Relaxed structures from a DFT study of the Σ5 (310)[001] symmetric tilt grain boundary in bcc Ta

They can include metastable forms and reference structures, such as a clean host or a free molecule. Learned potentials proposed many of the starting structures, and made any amorphous part.

One form of the boundary (Ta76), relaxed in r2SCAN:
76
Lattice="8.2621 5.2254 0 -1.6524 5.2254 0 0 0 27.0863" pbc="T T T"
Ta 0.41 0.264 0.568
Ta 2.037 5.457 0.6
Ta 5.385 5.501 0.575
Ta 2.051 2.337 1.631
Ta 3.747 7.606 1.606
Ta 7.026 7.574 1.638
Ta 3.66 4.486 2.648
Ta 7.048 4.488 2.635
Ta 0.417 4.404 2.736
Ta 1.985 6.52 3.593
Ta 5.37 6.546 3.747
Ta 0.448 1.32 3.772
Ta 5.328 3.51 4.568
Ta 7.065 8.606 4.699
Ta 2.31 3.293 5.13
Ta 0.309 5.424 5.827
Ta 7.045 5.489 5.92
Ta 3.324 6.205 5.879
Ta 5.652 7.867 6.843
Ta 0.209 2.392 7.119
Ta 4.784 3.962 7.113
Ta 2.912 1.879 7.878
Ta 2.085 4.492 7.872
Ta -0.617 5.005 8.631
Ta 3.958 6.575 8.637
Ta 6.478 5.254 8.907
Ta 6.219 8.101 9.83
Ta 1.136 2.811 9.923
Ta 4.15 3.592 9.871
Ta 1.484 5.905 10.62
Ta 7.891 5.993 11.051
Ta 4.501 6.123 11.182
Ta -0.379 3.932 11.978
Ta 6.196 3.933 12.003
Ta 2.811 3.907 12.157
Ta 1.244 1.791 13.014
Ta 2.833 7.099 13.102
Ta 6.222 7.101 13.115
Ta 1.225 4.949 14.118
Ta 4.573 4.993 14.143
Ta 6.199 10.186 14.111
Ta 2.863 2.845 15.15
Ta -0.416 2.877 15.182
Ta 4.559 8.114 15.175
Ta -0.438 5.963 16.178
Ta 2.95 5.965 16.191
Ta 6.192 6.047 16.279
Ta 4.625 3.931 17.136
Ta 1.24 3.905 17.29
Ta 6.162 9.131 17.315
Ta 1.282 6.94 18.111
Ta -0.455 1.845 18.242
Ta 4.3 7.158 18.673
Ta 3.286 4.246 19.422
Ta 6.3 5.027 19.37
Ta -0.436 4.962 19.463
Ta 0.958 2.584 20.386
Ta 1.826 6.488 20.656
Ta 6.401 8.059 20.662
Ta 4.524 5.959 21.415
Ta 3.698 8.571 21.421
Ta 2.652 3.876 22.18
Ta 7.227 5.446 22.174
Ta 0.131 5.196 22.45
Ta 0.39 2.349 23.373
Ta 2.46 6.859 23.414
Ta 5.474 7.64 23.466
Ta 5.126 4.545 24.163
Ta -1.281 4.458 24.594
Ta 2.108 4.328 24.725
Ta 0.414 6.517 25.546
Ta 6.988 6.518 25.521
Ta 3.799 6.544 25.7
Ta 3.776 3.352 26.645
Ta 5.366 8.659 26.557
Ta 0.388 3.35 26.658

One form of the boundary (Ta100), relaxed in r2SCAN:
100
Lattice="11.5669 -5.2254 0 1.6524 5.2254 0 0 0 26.6861" pbc="T T T"
Ta 8.672 -0.227 0.443
Ta 5.368 -0.279 0.539
Ta 11.963 -0.227 0.454
Ta 2.069 -0.284 0.564
Ta 8.672 -3.311 1.44
Ta 12.015 -3.348 1.518
Ta 6.997 1.852 1.571
Ta 3.721 1.764 1.666
Ta 10.311 -1.25 2.525
Ta 2.115 3.899 2.5
Ta 7.007 -1.285 2.59
Ta 3.723 -1.303 2.678
Ta 10.324 -4.302 3.444
Ta 8.636 0.828 3.487
Ta 5.386 0.723 3.706
Ta 1.844 0.643 3.95
Ta 3.794 2.75 4.613
Ta 5.445 -2.435 4.725
Ta 8.722 -2.213 4.709
Ta 12.182 -1.78 4.659
Ta 9.844 0.364 5.769
Ta 7.042 -0.141 5.9
Ta 10.868 -4.024 5.992
Ta 4.069 -0.387 6.019
Ta 2.867 4.377 6.62
Ta 2.041 1.764 6.669
Ta 11.694 -1.412 7.298
Ta 4.895 2.225 7.27
Ta 6.216 -2.753 7.39
Ta 9.018 -2.249 7.521
Ta 11.356 -4.392 8.631
Ta 6.271 0.177 8.565
Ta 9.548 0.399 8.581
Ta 2.968 0.137 8.676
Ta 2.67 3.256 9.34
Ta 4.559 -1.89 9.583
Ta 7.809 -1.784 9.803
Ta 11.151 -1.689 9.846
Ta 4.549 1.31 10.612
Ta 7.833 1.327 10.7
Ta 9.485 -3.862 10.765
Ta 1.289 1.286 10.79
Ta 2.895 -0.849 11.624
Ta 6.171 -0.76 11.719
Ta 9.498 -0.699 11.85
Ta 12.841 -0.735 11.772
Ta 2.895 2.328 12.726
Ta 7.846 -2.839 12.847
Ta 11.137 -2.84 12.836
Ta 6.194 2.334 12.751
Ta 1.256 0.227 13.797
Ta 4.547 0.227 13.786
Ta 7.851 0.279 13.882
Ta 11.151 0.284 13.907
Ta 4.547 3.311 14.783
Ta 6.223 -1.852 14.914
Ta 1.205 3.348 14.861
Ta 9.498 -1.764 15.009
Ta 11.104 -3.899 15.843
Ta 2.908 1.25 15.868
Ta 6.213 1.285 15.933
Ta 9.496 1.303 16.021
Ta 4.584 -0.828 16.83
Ta 2.895 4.302 16.787
Ta 7.834 -0.723 17.049
Ta 11.376 -0.643 17.293
Ta 9.425 -2.75 17.956
Ta 1.037 1.78 18.002
Ta 4.497 2.213 18.052
Ta 7.774 2.435 18.068
Ta 3.375 -0.364 19.112
Ta 6.177 0.141 19.243
Ta 2.352 4.024 19.335
Ta 9.15 0.387 19.363
Ta 10.353 -4.377 19.963
Ta 11.179 -1.764 20.012
Ta 8.324 -2.225 20.613
Ta 1.526 1.412 20.641
Ta 7.003 2.753 20.733
Ta 4.201 2.249 20.864
Ta 3.671 -0.399 21.924
Ta 6.948 -0.177 21.908
Ta 10.251 -0.137 22.02
Ta 1.864 4.392 21.974
Ta 10.55 -3.256 22.683
Ta 8.66 1.89 22.926
Ta 5.41 1.784 23.146
Ta 2.069 1.689 23.189
Ta 5.387 -1.327 24.043
Ta 8.67 -1.31 23.955
Ta 11.93 -1.286 24.133
Ta 3.734 3.862 24.108
Ta 10.325 0.849 24.967
Ta 0.379 0.735 25.115
Ta 7.049 0.76 25.062
Ta 3.721 0.699 25.193
Ta 7.025 -2.334 26.094
Ta 10.324 -2.328 26.069
Ta 2.082 2.84 26.179
Ta 5.373 2.839 26.19

One form of the boundary (Ta126), relaxed in r2SCAN:
126
Lattice="8.2621 5.2254 0 -8.2621 5.2254 0 0 0 26.8163" pbc="T T T"
Ta -2.912 5.274 0.129
Ta -6.209 5.239 0.223
Ta 0.381 5.212 0.162
Ta 3.697 5.209 0.233
Ta 6.997 5.209 0.315
Ta 2.028 7.353 1.208
Ta -2.874 2.126 1.252
Ta 0.395 2.072 1.292
Ta -4.526 7.35 1.285
Ta -1.277 7.342 1.275
Ta -1.255 4.199 2.206
Ta -4.589 4.242 2.257
Ta 2.045 4.162 2.296
Ta 5.376 4.16 2.402
Ta 0.434 9.409 2.397
Ta 3.626 6.273 3.129
Ta 0.386 6.251 3.235
Ta -6.209 6.343 3.35
Ta -2.894 6.304 3.382
Ta -1.302 0.931 3.545
Ta -2.873 3.3 4.203
Ta 0.422 3.155 4.266
Ta -1.104 8.136 4.456
Ta 3.769 3.322 4.585
Ta 2.222 8.253 4.564
Ta -4.71 5.438 5.33
Ta 1.732 5.426 5.449
Ta -7.617 5.12 5.58
Ta -1.2 5.268 5.615
Ta 4.497 6.332 5.578
Ta -1.011 2.184 6.341
Ta 6.296 4.468 6.38
Ta 1.848 2.382 6.66
Ta -3.304 3.703 6.912
Ta -3.312 7.18 6.926
Ta -0.205 7.606 7.186
Ta 3.611 4.475 7.446
Ta 2.661 7.424 7.476
Ta 1.008 5.122 8.245
Ta -5.41 5.271 8.23
Ta 5.416 6.335 8.242
Ta -0.085 0.189 8.379
Ta -1.904 5.437 8.509
Ta -0.569 3.023 9.255
Ta -2.123 8.555 9.254
Ta 2.771 2.921 9.387
Ta -3.739 3.293 9.616
Ta 1.234 8.376 9.571
Ta 2.97 6.139 10.264
Ta -3.714 6.301 10.465
Ta -0.395 6.34 10.48
Ta 1.255 1.031 10.589
Ta 6.282 6.268 10.7
Ta 1.225 4.176 11.44
Ta 4.537 4.153 11.446
Ta -2.006 4.23 11.538
Ta -5.358 4.197 11.614
Ta -0.39 9.395 11.567
Ta 1.275 7.288 12.526
Ta -2.085 7.358 12.547
Ta -0.362 2.108 12.634
Ta 2.909 2.12 12.569
Ta 4.523 7.321 12.577
Ta 2.912 5.176 13.537
Ta -3.697 5.241 13.641
Ta -0.381 5.239 13.571
Ta 6.209 5.212 13.631
Ta -6.997 5.242 13.723
Ta -2.028 3.097 14.616
Ta 1.277 3.108 14.683
Ta 4.526 3.101 14.694
Ta 2.874 8.325 14.66
Ta -0.395 8.378 14.7
Ta 1.255 6.252 15.614
Ta 4.589 6.209 15.665
Ta -2.045 6.288 15.704
Ta -0.434 1.042 15.805
Ta -5.376 6.291 15.81
Ta -3.626 4.178 16.537
Ta -0.386 4.2 16.643
Ta 2.894 4.146 16.79
Ta 6.209 4.107 16.759
Ta 1.302 9.52 16.953
Ta 2.873 7.151 17.611
Ta -0.422 7.295 17.674
Ta 1.104 2.315 17.864
Ta -2.222 2.198 17.972
Ta -3.769 7.129 17.993
Ta 4.71 5.013 18.738
Ta -1.732 5.025 18.857
Ta -4.497 4.119 18.986
Ta 1.2 5.183 19.023
Ta 7.617 5.33 18.988
Ta 1.011 8.267 19.749
Ta -6.296 5.983 19.788
Ta -1.848 8.069 20.069
Ta 3.312 3.27 20.334
Ta 3.304 6.748 20.32
Ta 0.205 2.845 20.594
Ta -2.661 3.027 20.884
Ta -3.611 5.976 20.854
Ta -5.416 4.115 21.65
Ta 5.41 5.179 21.639
Ta -1.008 5.329 21.653
Ta 0.085 10.262 21.787
Ta 1.904 5.014 21.917
Ta 2.123 1.896 22.662
Ta 0.569 7.427 22.663
Ta -2.771 7.53 22.795
Ta -1.234 2.074 22.979
Ta 3.739 7.158 23.024
Ta -2.97 4.311 23.672
Ta 0.395 4.111 23.888
Ta 3.714 4.149 23.874
Ta -1.255 9.42 23.997
Ta -6.282 4.183 24.108
Ta -1.225 6.274 24.848
Ta 2.006 6.221 24.947
Ta -4.537 6.298 24.854
Ta 0.39 1.056 24.975
Ta 5.358 6.253 25.022
Ta -1.275 3.163 25.935
Ta -4.523 3.13 25.985
Ta 2.085 3.093 25.956
Ta -2.909 8.331 25.977
Ta 0.362 8.343 26.042

One form of the boundary (Ta26), relaxed in r2SCAN:
{"group": "P2_1/c", "cell": {"a": 3.305, "b": 27.768, "c": 5.48, "beta": 107.55}, "sites": [["Ta", "2c", 0, 0, 0.5], ["Ta", "4e", 0.0991, 0.1122, 0.7051], ["Ta", "4e", 0.1255, 0.2306, 0.8902], ["Ta", "4e", 0.2006, 0.652, 0.403], ["Ta", "4e", 0.302, 0.5373, 0.6008], ["Ta", "4e", 0.3992, 0.0758, 0.2991], ["Ta", "4e", 0.4884, 0.6844, 0.9968]]}

One form of the boundary (Ta48), relaxed in r2SCAN:
{"group": "P2_1/c", "cell": {"a": 6.61, "b": 25.668, "c": 5.48, "beta": 107.55}, "sites": [["Ta", "4e", 0.0316, 0.6445, 0.1044], ["Ta", "4e", 0.0761, 0.5205, 0.2996], ["Ta", "4e", 0.1217, 0.1013, 0.0077], ["Ta", "4e", 0.16, 0.2275, 0.214], ["Ta", "4e", 0.1636, 0.6814, 0.6901], ["Ta", "4e", 0.2245, 0.5614, 0.9003], ["Ta", "4e", 0.2742, 0.0613, 0.601], ["Ta", "4e", 0.3245, 0.1775, 0.7984], ["Ta", "4e", 0.3736, 0.601, 0.4949], ["Ta", "4e", 0.3876, 0.7303, 0.3289], ["Ta", "4e", 0.4248, 0.0204, 0.2006], ["Ta", "4e", 0.4805, 0.1432, 0.402]]}

One form of the boundary (Ta78), relaxed in r2SCAN:
78
Lattice="8.2621 5.2254 0 -1.6524 5.2254 0 0 0 27.73" pbc="T T T"
Ta -1.249 4.962 0.615
Ta 2.086 4.95 0.601
Ta 5.359 4.97 0.58
Ta 3.722 7.057 1.65
Ta 2.079 1.829 1.672
Ta 7.017 7.06 1.661
Ta 0.423 3.917 2.712
Ta 3.718 3.919 2.698
Ta 5.361 9.146 2.684
Ta 0.418 0.778 3.735
Ta 2.062 6.006 3.746
Ta 5.357 6.009 3.724
Ta 2.077 2.868 4.816
Ta 3.697 8.113 4.795
Ta 7.033 8.102 4.781
Ta 0.428 4.986 5.837
Ta 3.668 5 5.84
Ta 7.02 5.009 5.782
Ta 5.371 7.046 6.847
Ta 0.463 1.832 6.912
Ta 2.028 7.04 6.976
Ta 5.402 3.944 7.774
Ta 7.012 9.105 7.765
Ta 2.146 3.981 7.938
Ta 3.678 6.113 9.038
Ta -0.039 5.795 9.143
Ta 6.817 6.011 9.06
Ta 0.787 3.182 10.118
Ta 4.504 3.5 10.223
Ta 5.991 8.624 10.201
Ta 1.32 6.593 11.323
Ta 7.839 6.492 11.496
Ta 4.575 6.557 11.487
Ta -0.363 4.445 12.349
Ta 2.854 4.427 12.284
Ta 6.197 4.434 12.414
Ta 1.255 2.373 13.424
Ta 2.842 7.612 13.42
Ta 6.193 7.622 13.478
Ta 1.25 5.481 14.445
Ta 4.523 5.501 14.466
Ta 7.859 5.489 14.48
Ta -0.408 3.391 15.526
Ta 2.888 3.394 15.515
Ta 4.531 8.621 15.537
Ta 1.249 1.304 16.549
Ta 2.892 6.532 16.563
Ta 6.187 6.534 16.577
Ta 1.252 4.442 17.589
Ta 4.548 4.444 17.611
Ta 6.191 9.673 17.6
Ta -0.423 2.349 18.646
Ta 2.912 2.338 18.66
Ta 4.533 7.583 18.681
Ta -0.41 5.442 19.647
Ta 2.942 5.451 19.705
Ta 6.181 5.465 19.702
Ta 1.238 3.404 20.712
Ta 4.582 3.411 20.841
Ta 6.146 8.619 20.777
Ta -0.403 1.346 21.63
Ta 1.208 6.506 21.639
Ta 4.464 6.47 21.803
Ta 2.931 4.338 22.903
Ta -0.207 4.44 22.925
Ta 6.649 4.656 23.008
Ta 5.823 7.268 23.983
Ta 0.619 1.827 24.066
Ta 2.105 6.951 24.088
Ta 5.29 3.857 25.188
Ta 2.034 3.894 25.352
Ta -1.229 3.959 25.361
Ta 3.756 6.024 26.149
Ta 6.972 6.006 26.214
Ta 0.412 6.017 26.279
Ta 0.416 2.829 27.343
Ta 3.768 2.838 27.285
Ta 5.355 8.078 27.289

One form of the boundary (Ta24), relaxed in r2SCAN:
{"group": "P2_1/c", "cell": {"a": 3.305, "b": 25.675, "c": 5.48, "beta": 107.55}, "sites": [["Ta", "4e", 0.049, 0.0615, 0.5995], ["Ta", "4e", 0.1604, 0.179, 0.8036], ["Ta", "4e", 0.2278, 0.7293, 0.3104], ["Ta", "4e", 0.2517, 0.6009, 0.4947], ["Ta", "4e", 0.3484, 0.0204, 0.2004], ["Ta", "4e", 0.4479, 0.1439, 0.3967]]}

The boundary's supercell (Ta152), relaxed in r2SCAN:
152
Lattice="9.9145 0 0 -3.3048 10.4508 0 0 0 27.0863" pbc="T T T"
Ta 3.69 0.23 0.602
Ta 0.409 0.265 0.566
Ta 7.036 0.276 0.57
Ta -1.244 5.49 0.566
Ta 2.038 5.456 0.602
Ta 5.383 5.501 0.57
Ta 2.051 2.339 1.635
Ta 5.397 2.385 1.604
Ta 8.678 2.351 1.64
Ta 0.399 7.564 1.636
Ta 3.744 7.61 1.604
Ta 7.025 7.576 1.64
Ta 7.046 4.493 2.633
Ta 5.394 9.718 2.633
Ta 0.416 4.409 2.738
Ta 3.659 4.491 2.651
Ta -1.237 9.634 2.738
Ta 2.006 9.717 2.651
Ta 3.636 1.301 3.598
Ta 1.983 6.525 3.599
Ta 7.022 1.331 3.743
Ta 5.37 6.556 3.743
Ta 0.446 1.328 3.776
Ta -1.207 6.554 3.777
Ta 5.326 3.52 4.567
Ta 3.673 8.744 4.567
Ta 8.713 3.391 4.698
Ta 7.062 8.616 4.698
Ta 2.306 3.3 5.128
Ta 0.653 8.526 5.126
Ta 1.958 0.203 5.83
Ta 0.305 5.428 5.831
Ta 8.687 0.276 5.918
Ta 4.981 0.98 5.876
Ta 7.033 5.502 5.919
Ta 3.331 6.203 5.875
Ta 7.309 2.667 6.846
Ta 5.657 7.894 6.846
Ta 0.209 2.394 7.12
Ta 4.785 3.961 7.116
Ta -1.443 7.619 7.119
Ta 3.134 9.19 7.115
Ta 2.914 1.881 7.877
Ta 2.089 4.495 7.872
Ta 1.263 7.107 7.876
Ta 0.436 9.72 7.872
Ta 5.616 1.354 8.631
Ta -0.617 5.006 8.63
Ta 3.964 6.578 8.63
Ta -2.269 10.23 8.63
Ta 8.135 0.047 8.903
Ta 6.482 5.27 8.903
Ta 7.865 2.885 9.833
Ta 6.212 8.111 9.832
Ta 1.133 2.816 9.919
Ta 4.156 3.592 9.873
Ta -0.519 8.041 9.919
Ta 2.505 8.818 9.872
Ta 3.134 0.687 10.622
Ta 1.482 5.913 10.622
Ta 9.541 0.776 11.051
Ta 7.889 6.001 11.051
Ta 6.152 0.904 11.181
Ta 4.5 6.129 11.18
Ta -0.379 3.939 11.973
Ta 6.197 3.941 12.007
Ta -2.032 9.164 11.973
Ta 4.545 9.166 12.006
Ta 2.811 3.91 12.151
Ta 1.158 9.136 12.151
Ta 1.243 1.793 13.01
Ta -0.41 7.018 13.01
Ta 4.486 1.877 13.098
Ta 7.875 1.878 13.116
Ta 2.834 7.102 13.098
Ta 6.222 7.103 13.115
Ta 1.226 4.95 14.113
Ta 4.572 4.995 14.145
Ta 7.853 4.961 14.109
Ta -0.426 10.175 14.113
Ta 2.92 10.221 14.145
Ta 6.201 10.186 14.109
Ta 2.866 2.841 15.147
Ta 1.213 8.066 15.147
Ta -0.416 2.874 15.183
Ta 6.211 2.886 15.179
Ta -2.069 8.1 15.183
Ta 4.559 8.112 15.179
Ta 1.216 0.732 16.176
Ta 4.603 0.734 16.194
Ta -0.437 5.958 16.176
Ta 2.951 5.959 16.194
Ta 7.847 0.817 16.281
Ta 6.194 6.042 16.281
Ta 4.626 3.925 17.142
Ta 2.974 9.15 17.141
Ta 1.24 3.894 17.286
Ta 7.817 3.897 17.32
Ta -0.412 9.12 17.286
Ta 6.164 9.122 17.32
Ta 2.937 1.706 18.11
Ta 1.284 6.93 18.11
Ta -0.452 1.835 18.241
Ta -2.104 7.06 18.241
Ta 5.957 1.925 18.669
Ta 4.304 7.151 18.671
Ta 3.278 4.247 19.419
Ta 6.305 5.023 19.374
Ta 1.628 9.471 19.419
Ta 4.652 10.247 19.373
Ta -0.423 4.949 19.462
Ta -2.077 10.174 19.461
Ta 0.953 2.557 20.389
Ta -0.7 7.784 20.39
Ta 3.476 1.261 20.658
Ta 8.052 2.832 20.662
Ta 1.824 6.49 20.659
Ta 6.401 8.057 20.663
Ta 6.173 0.731 21.415
Ta 5.346 3.344 21.419
Ta 4.521 5.956 21.415
Ta 3.695 8.57 21.42
Ta 8.879 0.221 22.173
Ta 2.645 3.873 22.173
Ta 7.227 5.445 22.173
Ta 0.994 9.097 22.175
Ta 0.127 5.181 22.446
Ta -1.526 10.404 22.446
Ta 4.105 1.633 23.415
Ta 0.397 2.34 23.375
Ta 2.453 6.859 23.416
Ta -1.255 7.566 23.376
Ta 7.128 2.41 23.462
Ta 5.477 7.635 23.463
Ta 5.128 4.537 24.165
Ta 3.476 9.764 24.165
Ta -1.279 4.449 24.594
Ta -2.932 9.675 24.594
Ta 2.11 4.321 24.724
Ta 0.458 9.547 24.724
Ta 2.065 1.285 25.549
Ta 8.641 1.286 25.516
Ta 0.412 6.51 25.55
Ta 6.989 6.511 25.516
Ta 5.451 1.315 25.694
Ta 3.799 6.54 25.694
Ta 3.776 3.349 26.641
Ta 7.02 3.432 26.553
Ta 2.124 8.574 26.641
Ta 5.367 8.658 26.553
Ta 0.388 3.348 26.658
Ta -1.265 8.573 26.659

The cleaved cell (Ta76, net moment 0.6 μB), relaxed in r2SCAN:
76
Lattice="8.2621 5.2254 0 -1.6524 5.2254 0 0 0 40.0863" pbc="T T F"
Ta 2.989 1.962 7.243
Ta 4.418 7.156 7.257
Ta 2.855 5.029 8.05
Ta 6.214 5.071 8.116
Ta -0.427 5.175 8.057
Ta 1.189 2.921 9.019
Ta 6.235 8.153 8.967
Ta 4.533 2.938 9.138
Ta 7.852 6.034 10.086
Ta 1.215 6.05 10.088
Ta 4.56 6.085 10.099
Ta -0.411 3.958 11.118
Ta 6.208 3.981 11.139
Ta 2.878 3.974 11.165
Ta 1.235 1.864 12.188
Ta 2.885 7.09 12.219
Ta 6.198 7.095 12.21
Ta 1.214 4.979 13.234
Ta 4.559 4.992 13.242
Ta 7.85 4.983 13.255
Ta -0.421 2.897 14.283
Ta 2.857 2.873 14.276
Ta 4.551 8.13 14.29
Ta 1.195 0.763 15.303
Ta 2.943 5.993 15.293
Ta 6.19 6.056 15.396
Ta 4.62 3.944 16.255
Ta 1.23 3.939 16.411
Ta 6.151 9.134 16.442
Ta 1.267 6.953 17.234
Ta -0.466 1.853 17.368
Ta 4.272 7.166 17.803
Ta 3.282 4.238 18.545
Ta 6.285 5.028 18.495
Ta -0.467 4.982 18.583
Ta 0.947 2.612 19.507
Ta 1.811 6.482 19.775
Ta 6.385 8.064 19.777
Ta 4.513 5.958 20.534
Ta 3.685 8.571 20.551
Ta 2.639 3.868 21.314
Ta 7.214 5.449 21.303
Ta 0.122 5.22 21.576
Ta 0.365 2.369 22.502
Ta 2.466 6.854 22.542
Ta 5.467 7.645 22.587
Ta 5.104 4.556 23.281
Ta -1.291 4.479 23.719
Ta 2.094 4.345 23.85
Ta 6.979 6.531 24.641
Ta 2.062 1.333 24.676
Ta 3.796 6.557 24.841
Ta 5.364 8.681 25.701
Ta 0.376 3.388 25.789
Ta 3.769 3.389 25.793
Ta 0.406 0.3 26.787
Ta 2.037 5.484 26.818
Ta 5.381 5.516 26.796
Ta 2.06 2.375 27.835
Ta 3.725 7.6 27.822
Ta 7.017 7.608 27.829
Ta 0.41 4.473 28.883
Ta 3.719 4.484 28.883
Ta 7.02 4.485 28.861
Ta 0.412 1.342 29.968
Ta 2.066 6.563 29.983
Ta 5.373 6.577 29.983
Ta 2.07 3.437 30.986
Ta 5.376 3.441 30.972
Ta 7.028 8.667 30.983
Ta 0.418 5.604 32.047
Ta 3.725 5.604 32.045
Ta 7.018 5.613 32.046
Ta 0.417 2.474 32.84
Ta 3.728 2.482 32.841
Ta 5.372 7.717 32.844

The cleaved cell (Ta76), relaxed in r2SCAN:
76
Lattice="8.2621 5.2254 0 -1.6524 5.2254 0 0 0 40.0863" pbc="T T F"
Ta 2.897 1.932 6.78
Ta 2.844 5.025 7.622
Ta -0.371 5.173 7.615
Ta 6.272 5.158 7.733
Ta 4.574 2.986 8.53
Ta 6.247 8.269 8.53
Ta 1.226 2.975 8.572
Ta 1.268 6.113 9.602
Ta 4.58 6.095 9.574
Ta 7.883 6.097 9.626
Ta 6.225 4.023 10.576
Ta -0.381 4.005 10.656
Ta 2.929 4.012 10.653
Ta 1.272 1.9 11.719
Ta 2.926 7.142 11.695
Ta 6.224 7.141 11.69
Ta 1.273 5.025 12.727
Ta 4.59 5.024 12.754
Ta 7.867 5.027 12.765
Ta -0.388 2.943 13.794
Ta 2.898 2.913 13.778
Ta 4.585 8.157 13.774
Ta 1.237 0.801 14.801
Ta 2.982 6.029 14.799
Ta 6.223 6.095 14.893
Ta 4.657 3.974 15.747
Ta 1.27 3.971 15.919
Ta 6.185 9.17 15.942
Ta 1.306 6.978 16.739
Ta -0.432 1.887 16.866
Ta 4.31 7.2 17.31
Ta 3.321 4.273 18.044
Ta 6.326 5.064 17.999
Ta -0.421 5.007 18.083
Ta 0.978 2.625 19.009
Ta 1.846 6.518 19.281
Ta 6.42 8.098 19.278
Ta 4.545 5.994 20.036
Ta 3.719 8.607 20.05
Ta 2.673 3.906 20.806
Ta 7.246 5.485 20.808
Ta 0.151 5.238 21.077
Ta 0.405 2.394 22.003
Ta 2.495 6.885 22.043
Ta 5.5 7.677 22.087
Ta 5.136 4.587 22.777
Ta -1.258 4.5 23.22
Ta 2.132 4.365 23.347
Ta 7.011 6.558 24.144
Ta 2.096 1.358 24.167
Ta 3.831 6.587 24.339
Ta 5.397 8.708 25.194
Ta 0.41 3.413 25.286
Ta 3.808 3.416 25.287
Ta 0.438 0.33 26.292
Ta 2.072 5.526 26.309
Ta 5.412 5.544 26.312
Ta 3.764 7.637 27.332
Ta 7.041 7.64 27.321
Ta 2.099 2.412 27.359
Ta 0.446 4.513 28.367
Ta 3.752 4.529 28.391
Ta 7.05 4.528 28.396
Ta 0.445 1.392 29.43
Ta 2.103 6.624 29.434
Ta 5.398 6.636 29.51
Ta 2.095 3.501 30.484
Ta 5.406 3.482 30.512
Ta 7.057 8.71 30.46
Ta 0.4 5.588 31.514
Ta 3.747 5.599 31.557
Ta 7.073 5.656 31.556
Ta 5.446 7.771 32.353
Ta 3.671 2.412 32.464
Ta 0.456 2.561 32.471
Ta 2.071 4.545 33.307
